Relaxed structures from a DFT study of one Ru atom on free-standing monolayer 1H-NbS2 with two S vacancies, one in each face and as close as they can be

They can include metastable forms and reference structures, such as a clean host or a free molecule. Learned potentials proposed many of the starting structures, and made any amorphous part.

A slab (Nb16RuS30, net moment 2 μB), relaxed in rev-vdW-DF2:
47
Lattice="13.3287 0 0 -6.6643 11.543 0 0 0 17" pbc="T T F"
S 3.351 0.018 6.909
S 6.67 0.023 6.892
S 9.988 0.02 6.917
S 1.686 2.895 6.91
S 11.644 2.889 6.917
S -0.001 5.786 6.906
S 3.348 5.766 6.9
S 9.982 5.76 6.892
S 5.004 8.641 6.912
S 8.327 8.638 6.911
S -1.65 8.652 6.9
S 1.657 8.657 6.907
S 4.994 2.888 6.97
S 8.341 2.883 6.961
S 6.663 5.78 6.97
Ru 13.319 0.007 7.309
Nb 5.079 0.948 8.513
Nb 1.81 1.042 8.484
Nb 8.263 0.96 8.517
Nb 11.518 1.049 8.51
Nb 6.686 3.838 8.52
Nb -0.002 3.879 8.471
Nb 3.36 3.911 8.514
Nb 9.968 3.912 8.517
Nb -1.698 6.723 8.468
Nb 1.694 6.721 8.468
Nb 4.961 6.683 8.515
Nb 8.386 6.676 8.514
Nb 6.67 9.46 8.488
Nb -3.299 9.604 8.469
Nb 3.308 9.611 8.472
Nb -0.004 9.658 8.468
S 0 5.797 10.024
S -1.643 8.648 10.027
S 1.647 8.65 10.024
S -1.627 2.905 10.073
S 1.627 2.894 10.06
S 4.976 2.877 10.067
S 8.356 2.874 10.079
S -3.318 5.781 10.108
S 3.319 5.782 10.1
S 6.664 5.799 10.068
S -4.968 8.688 10.061
S 4.974 8.691 10.062
S -3.342 11.508 10.059
S 0.002 11.531 10.108
S 3.339 11.506 10.073

A slab (Nb16RuS30, net moment 2 μB), relaxed in rev-vdW-DF2:
47
Lattice="13.3287 0 0 -6.6643 11.543 0 0 0 17" pbc="T T F"
S -1.644 2.891 6.932
S 1.611 2.892 6.933
S 4.964 2.871 6.931
S 8.343 2.866 6.921
S -3.331 5.773 6.892
S 3.302 5.778 6.901
S 6.649 5.793 6.93
S -4.985 8.681 6.938
S 4.956 8.684 6.938
S -3.354 11.498 6.933
S -0.01 11.522 6.893
S 3.327 11.499 6.932
S -0.017 5.787 6.974
S -1.659 8.639 6.969
S 1.633 8.643 6.976
Nb 5.062 0.941 8.483
Nb 1.796 1.035 8.501
Nb 8.249 0.953 8.485
Nb 11.504 1.039 8.502
Nb 6.675 3.834 8.479
Nb -0.018 3.872 8.528
Nb 3.345 3.901 8.482
Nb 9.953 3.907 8.485
Nb -1.71 6.717 8.532
Nb 1.673 6.713 8.532
Nb 4.948 6.675 8.485
Nb 8.371 6.668 8.486
Nb 6.654 9.452 8.511
Nb -3.314 9.596 8.528
Nb -0.022 9.646 8.532
Nb 3.29 9.602 8.531
Ru 6.65 11.541 9.691
S 4.98 2.881 10.026
S 8.326 2.876 10.041
S 6.649 5.773 10.031
S 3.331 0.012 10.084
S 6.652 0.014 10.105
S 9.969 0.011 10.088
S 1.671 2.883 10.084
S 11.629 2.884 10.087
S -0.017 5.776 10.095
S 3.331 5.758 10.096
S 9.968 5.756 10.108
S -1.669 8.645 10.1
S 1.641 8.648 10.095
S 4.989 8.632 10.089
S 8.312 8.631 10.088
